Relaxed structures: F-43m GaN(111)A on Pmc21 AlInN2(010) [wurtzite (10-10)]

4 cells of GaN(111)A on 2 of AlInN2(010), with [1-10] along [10-1]; the film is strained by +3.4% and −2.5% in the plane and −0.1% along its normal. The learned potential PET-MAD placed the film on the substrate, for up to three pairs of terminations. DFT then relaxed up to 6 Å on each side of the interface, with the rest of the substrate held and the rest of the film rigid, and the same atoms of each slab alone.

The interface (16 Al, 36 Ga, 16 In and 68 N atoms), relaxed in r2SCAN+rVV10:
136
Lattice="3.288 5.3682 0 -3.288 5.3682 0 0 0 60.48" pbc="T T F"
N 0 3.134 7.31
N 0 8.502 7.31
In -0.002 5.17 7.468
In -0.002 10.538 7.468
Al -1.644 8.029 8.093
Al 1.644 8.029 8.093
N -1.646 6.151 8.332
N 1.642 6.151 8.332
N -1.645 3.475 9.858
N 1.643 3.475 9.858
Al -1.644 5.346 10.073
Al 1.644 5.346 10.073
N -0.001 0.509 10.888
N -0.001 5.878 10.888
In -0.001 2.694 10.952
In -0.001 8.062 10.952
In 0 5.364 12.983
In 0 10.732 12.983
N 0 3.183 13.063
N 0 8.551 13.063
Al -1.644 8.041 13.926
Al 1.644 8.041 13.926
N -1.644 6.165 14.079
N 1.644 6.165 14.079
N -1.644 3.481 15.622
N 1.644 3.481 15.622
Al -1.644 5.357 15.775
Al 1.644 5.357 15.775
N 0 0.499 16.638
N 0 5.867 16.638
In 0 2.68 16.718
In 0 8.048 16.718
In 0 5.364 18.745
In 0 10.732 18.745
N 0 3.183 18.825
N 0 8.551 18.825
Al -1.644 8.041 19.688
Al 1.644 8.041 19.688
N -1.644 6.165 19.841
N 1.644 6.165 19.841
N -1.644 3.481 21.385
N 1.644 3.481 21.385
Al -1.644 5.357 21.537
Al 1.644 5.357 21.537
N 0 0.499 22.401
N 0 5.867 22.401
In 0 2.68 22.48
In 0 8.048 22.48
In 0.001 5.361 24.497
In 0.003 10.729 24.497
N 0.006 3.185 24.59
N -0.002 8.554 24.59
Al 1.646 8.033 25.436
Al -1.642 8.039 25.475
N -1.642 6.166 25.561
N 1.646 6.153 25.578
N -1.641 3.506 27.122
N 1.646 3.441 27.216
Al 1.647 5.339 27.276
Al -1.641 5.393 27.264
N 0.003 0.51 28.096
N 0.002 5.878 28.096
In -0.089 2.679 28.28
In 0.093 8.047 28.279
Ga 0.064 5.441 29.996
Ga 3.231 5.441 29.996
N 0.001 3.528 30.385
N 0.007 8.896 30.384
Ga 1.648 2.697 30.475
N 1.648 6.209 30.638
N -1.641 6.193 30.66
Ga -0.063 3.382 32.438
Ga 0.071 8.75 32.438
Ga 1.648 6.074 32.487
Ga -1.64 6.094 32.585
N 1.648 4.203 33.094
N -1.64 4.252 33.122
N -0.006 1.581 33.152
N 0.013 6.949 33.152
Ga 0.004 1.518 35.08
Ga -1.641 4.202 35.08
Ga 1.647 4.202 35.08
Ga 0.003 6.886 35.08
N 0.004 5.066 35.724
N -1.64 7.75 35.724
N 1.648 7.75 35.724
N 0.004 10.434 35.724
Ga 0.004 5.097 37.674
Ga -1.641 7.781 37.674
Ga 1.647 7.781 37.674
Ga 0.003 10.465 37.674
N 0.004 3.276 38.319
N -1.64 5.961 38.319
N 1.648 5.961 38.319
N 0.004 8.645 38.319
Ga 0.003 3.307 40.268
Ga -1.641 5.992 40.268
Ga 1.648 5.992 40.268
Ga 0.004 8.676 40.268
N 0.004 1.487 40.913
N -1.64 4.171 40.913
N 1.648 4.171 40.913
N 0.004 6.855 40.913
Ga 0.004 1.518 42.862
Ga -1.641 4.202 42.862
Ga 1.647 4.202 42.862
Ga 0.003 6.886 42.862
N 0.004 5.066 43.507
N -1.64 7.75 43.507
N 1.648 7.75 43.507
N 0.004 10.434 43.507
Ga 0.004 5.097 45.457
Ga -1.641 7.781 45.457
Ga 1.647 7.781 45.457
Ga 0.003 10.465 45.457
N 0.004 3.276 46.101
N -1.64 5.961 46.101
N 1.648 5.961 46.101
N 0.004 8.645 46.101
Ga 0.003 3.228 48.066
Ga -1.646 5.921 48.071
Ga 1.652 5.922 48.071
Ga 0.003 8.6 48.069
N 0.004 1.403 48.663
N -1.635 4.091 48.66
N 1.64 4.09 48.66
N 0.002 6.763 48.666
Ga 0 1.355 50.725
Ga -1.673 4.02 50.661
Ga 1.676 4.019 50.661
Ga 0.001 6.75 50.679
N -1.645 7.567 51.127
N 1.646 7.568 51.126
N 0.001 10.254 51.119
N 0.001 4.884 51.251
Ga 0.007 4.825 53.18

The strained slab of F-43m GaN(111)A alone (36 Ga and 36 N atoms), relaxed in r2SCAN+rVV10:
72
Lattice="3.288 5.3682 0 -3.288 5.3682 0 0 0 36" pbc="T T F"
Ga 0.058 5.261 6.526
Ga -1.639 8.031 6.532
Ga -0.049 10.63 6.526
N 0.004 3.439 6.806
N -1.639 6.135 6.799
N 1.649 6.17 6.819
N 0.005 8.807 6.806
Ga -0.016 3.394 8.752
Ga 1.648 6.094 8.768
Ga 0.024 8.763 8.752
Ga -1.64 6.09 8.858
N 0.003 1.574 9.423
N -1.64 4.256 9.423
N 1.648 4.254 9.447
N 0.005 6.942 9.423
Ga 0.003 1.529 11.377
Ga -1.641 4.213 11.377
Ga 1.647 4.213 11.377
Ga 0.003 6.897 11.377
N 0.004 5.077 12.021
N -1.64 7.761 12.021
N 1.648 7.761 12.021
N 0.004 10.445 12.021
Ga 0.003 5.108 13.971
Ga -1.641 7.792 13.971
Ga 1.647 7.792 13.971
Ga 0.003 10.476 13.971
N 0.004 3.288 14.615
N -1.64 5.972 14.615
N 1.648 5.972 14.615
N 0.004 8.656 14.615
Ga 0.003 3.318 16.565
Ga -1.641 6.003 16.565
Ga 1.647 6.003 16.565
Ga 0.003 8.687 16.565
N 0.004 1.498 17.21
N -1.64 4.182 17.21
N 1.648 4.182 17.21
N 0.004 6.866 17.21
Ga 0.003 1.529 19.159
Ga -1.641 4.213 19.159
Ga 1.647 4.213 19.159
Ga 0.003 6.897 19.159
N 0.004 5.077 19.804
N -1.64 7.761 19.804
N 1.648 7.761 19.804
N 0.004 10.445 19.804
Ga 0.003 5.108 21.753
Ga -1.641 7.792 21.753
Ga 1.647 7.792 21.753
Ga 0.003 10.476 21.753
N 0.004 3.288 22.398
N -1.64 5.972 22.398
N 1.648 5.972 22.398
N 0.004 8.656 22.398
Ga 0.003 3.239 24.363
Ga -1.646 5.932 24.367
Ga 1.652 5.933 24.368
Ga 0.003 8.611 24.366
N 0.004 1.414 24.96
N -1.635 4.102 24.956
N 1.64 4.101 24.956
N 0.002 6.774 24.963
Ga 0 1.365 27.022
Ga -1.673 4.031 26.957
Ga 1.676 4.03 26.958
Ga 0.001 6.761 26.976
N -1.645 7.578 27.424
N 1.646 7.579 27.423
N 0.001 10.265 27.415
N 0.001 4.895 27.548
Ga 0.007 4.837 29.477

The interface (16 Al, 36 Ga, 16 In and 68 N atoms), relaxed in r2SCAN+rVV10:
136
Lattice="3.288 5.3682 0 -3.288 5.3682 0 0 0 60.48" pbc="T T F"
N 0 3.134 7.919
N 0 8.502 7.919
In -0.002 5.17 8.078
In -0.002 10.538 8.078
Al -1.644 8.029 8.703
Al 1.644 8.029 8.703
N -1.646 6.151 8.942
N 1.642 6.151 8.942
N -1.645 3.475 10.467
N 1.643 3.475 10.467
Al -1.644 5.346 10.683
Al 1.644 5.346 10.683
N -0.001 0.509 11.498
N -0.001 5.878 11.498
In -0.001 2.694 11.562
In -0.001 8.062 11.562
In 0 5.364 13.593
In 0 10.732 13.593
N 0 3.183 13.672
N 0 8.551 13.672
Al -1.644 8.041 14.536
Al 1.644 8.041 14.536
N -1.644 6.165 14.688
N 1.644 6.165 14.688
N -1.644 3.481 16.232
N 1.644 3.481 16.232
Al -1.644 5.357 16.384
Al 1.644 5.357 16.384
N 0 0.499 17.248
N 0 5.867 17.248
In 0 2.68 17.328
In 0 8.048 17.328
N 0 3.183 19.434
In 0 5.364 19.355
N 0 8.551 19.434
In 0 10.732 19.355
Al -1.644 8.041 20.298
Al 1.644 8.041 20.298
N -1.644 6.165 20.45
N 1.644 6.165 20.45
N -1.644 3.481 21.994
N 1.644 3.481 21.994
Al -1.644 5.357 22.147
Al 1.644 5.357 22.147
N 0 0.499 23.01
N 0 5.867 23.01
In 0 2.68 23.09
In 0 8.048 23.09
N -0.037 3.211 25.139
N 0.039 8.579 25.139
In 0.055 5.399 25.187
In 3.235 5.399 25.187
Al -1.643 8.047 25.868
Al -1.643 2.744 26.054
N -1.643 6.197 26.256
N 1.645 6.274 26.396
N 1.645 3.674 27.334
N -1.643 3.644 27.797
Al -1.643 5.522 28.032
Al 1.645 5.366 28.199
In 0.137 2.858 28.634
In -0.134 8.227 28.634
N 0.057 0.707 29.019
N -0.055 6.075 29.02
N 1.645 3.948 29.768
Ga 0.013 0.522 30.978
Ga -0.01 5.891 30.979
Ga 1.646 3.283 31.448
Ga -1.643 3.224 31.59
N 1.646 6.721 31.766
N -1.643 6.757 31.805
N -0.057 4.154 31.965
N 0.06 9.522 31.965
Ga -1.643 6.724 33.756
Ga 1.646 6.711 33.783
Ga -0.017 4.082 33.896
Ga 0.02 9.45 33.896
N -0.004 2.22 34.446
N 0.007 7.588 34.446
N -1.643 4.941 34.512
N 1.645 4.914 34.476
Ga 0.001 2.189 36.42
Ga -1.643 4.873 36.42
Ga 1.645 4.873 36.42
Ga 0.001 7.558 36.42
N 0.002 0.369 37.064
N -1.642 3.053 37.064
N 1.646 3.053 37.064
N 0.002 5.737 37.064
Ga 0.001 0.4 39.014
Ga -1.643 3.084 39.014
Ga 1.645 3.084 39.014
Ga 0.001 5.768 39.014
N 0.002 3.948 39.658
N -1.642 6.632 39.658
N 1.646 6.632 39.658
N 0.002 9.316 39.658
Ga 0.001 3.979 41.608
Ga -1.643 6.663 41.608
Ga 1.645 6.663 41.608
Ga 0.001 9.347 41.608
N 0.002 2.159 42.253
N -1.642 4.843 42.253
N 1.646 4.843 42.253
N 0.002 7.527 42.253
Ga 0.001 2.189 44.202
Ga -1.643 4.873 44.202
Ga 1.645 4.873 44.202
Ga 0.001 7.558 44.202
N 0.002 0.369 44.847
N -1.642 3.053 44.847
N 1.646 3.053 44.847
N 0.002 5.737 44.847
Ga 0.001 0.4 46.797
Ga -1.643 3.084 46.797
Ga 1.645 3.084 46.797
Ga 0.001 5.768 46.797
N 0.002 3.948 47.441
N -1.642 6.632 47.441
N 1.646 6.632 47.441
N 0.002 9.316 47.441
Ga 0 3.905 49.361
Ga -1.625 6.604 49.394
Ga 1.627 6.604 49.393
Ga 0.002 9.255 49.392
N 0 2.061 50.024
N -1.663 4.774 50.029
N 1.665 4.773 50.026
N 0.002 7.445 50.006
Ga -1.396 4.586 51.947
Ga 1.399 4.586 51.944
Ga 0 2.257 51.972
Ga 0.003 7.401 52.027
N -1.66 2.863 52.556
N 1.663 2.86 52.554
N 0.002 5.605 52.575

The strained slab of F-43m GaN(111)A alone (36 Ga and 36 N atoms), relaxed in r2SCAN+rVV10:
72
Lattice="3.288 5.3682 0 -3.288 5.3682 0 0 0 35.84" pbc="T T F"
N 1.645 5.005 6.614
Ga -0.207 0.45 7.712
Ga 1.645 3.39 7.721
Ga 0.208 5.818 7.711
N -1.643 6.774 8.15
Ga -1.643 3.279 8.318
N -0.016 4.09 8.607
N 1.645 6.834 8.614
N 0.017 9.458 8.607
Ga -1.644 6.742 10.29
Ga 0.013 4.071 10.528
Ga 1.644 6.756 10.525
Ga -0.012 9.439 10.528
N 0.032 2.223 11.1
N 1.644 4.93 11.131
N -1.644 4.95 11.101
N -0.032 7.591 11.1
Ga -0.001 2.196 13.055
Ga -1.645 4.88 13.055
Ga 1.643 4.88 13.055
Ga -0.001 7.564 13.055
N 0 0.376 13.699
N -1.644 3.06 13.699
N 1.644 3.06 13.699
N 0 5.744 13.699
Ga -0.001 0.406 15.649
Ga -1.645 3.091 15.649
Ga 1.643 3.091 15.649
Ga -0.001 5.775 15.649
N 0 3.954 16.293
N -1.644 6.638 16.293
N 1.644 6.638 16.293
N 0 9.322 16.293
Ga -0.001 3.985 18.243
Ga -1.645 6.669 18.243
Ga 1.643 6.669 18.243
Ga -0.001 9.353 18.243
N 0 2.165 18.888
N -1.644 4.849 18.888
N 1.644 4.849 18.888
N 0 7.533 18.888
Ga -0.001 2.196 20.837
Ga -1.645 4.88 20.837
Ga 1.643 4.88 20.837
Ga -0.001 7.564 20.837
N 0 0.376 21.482
N -1.644 3.06 21.482
N 1.644 3.06 21.482
N 0 5.744 21.482
Ga -0.001 0.406 23.431
Ga -1.645 3.091 23.431
Ga 1.643 3.091 23.431
Ga -0.001 5.775 23.431
N 0 3.954 24.076
N -1.644 6.638 24.076
N 1.644 6.638 24.076
N 0 9.322 24.076
Ga -0.002 3.912 25.996
Ga -1.627 6.611 26.029
Ga 1.625 6.61 26.028
Ga 0 9.261 26.027
N 0 7.451 26.641
N -0.002 2.068 26.659
N -1.665 4.781 26.663
N 1.663 4.78 26.661
Ga -0.002 2.263 28.607
Ga -1.398 4.593 28.582
Ga 1.397 4.592 28.579
Ga 0.001 7.408 28.662
N -1.663 2.869 29.191
N 1.661 2.867 29.189
N 0 5.611 29.21
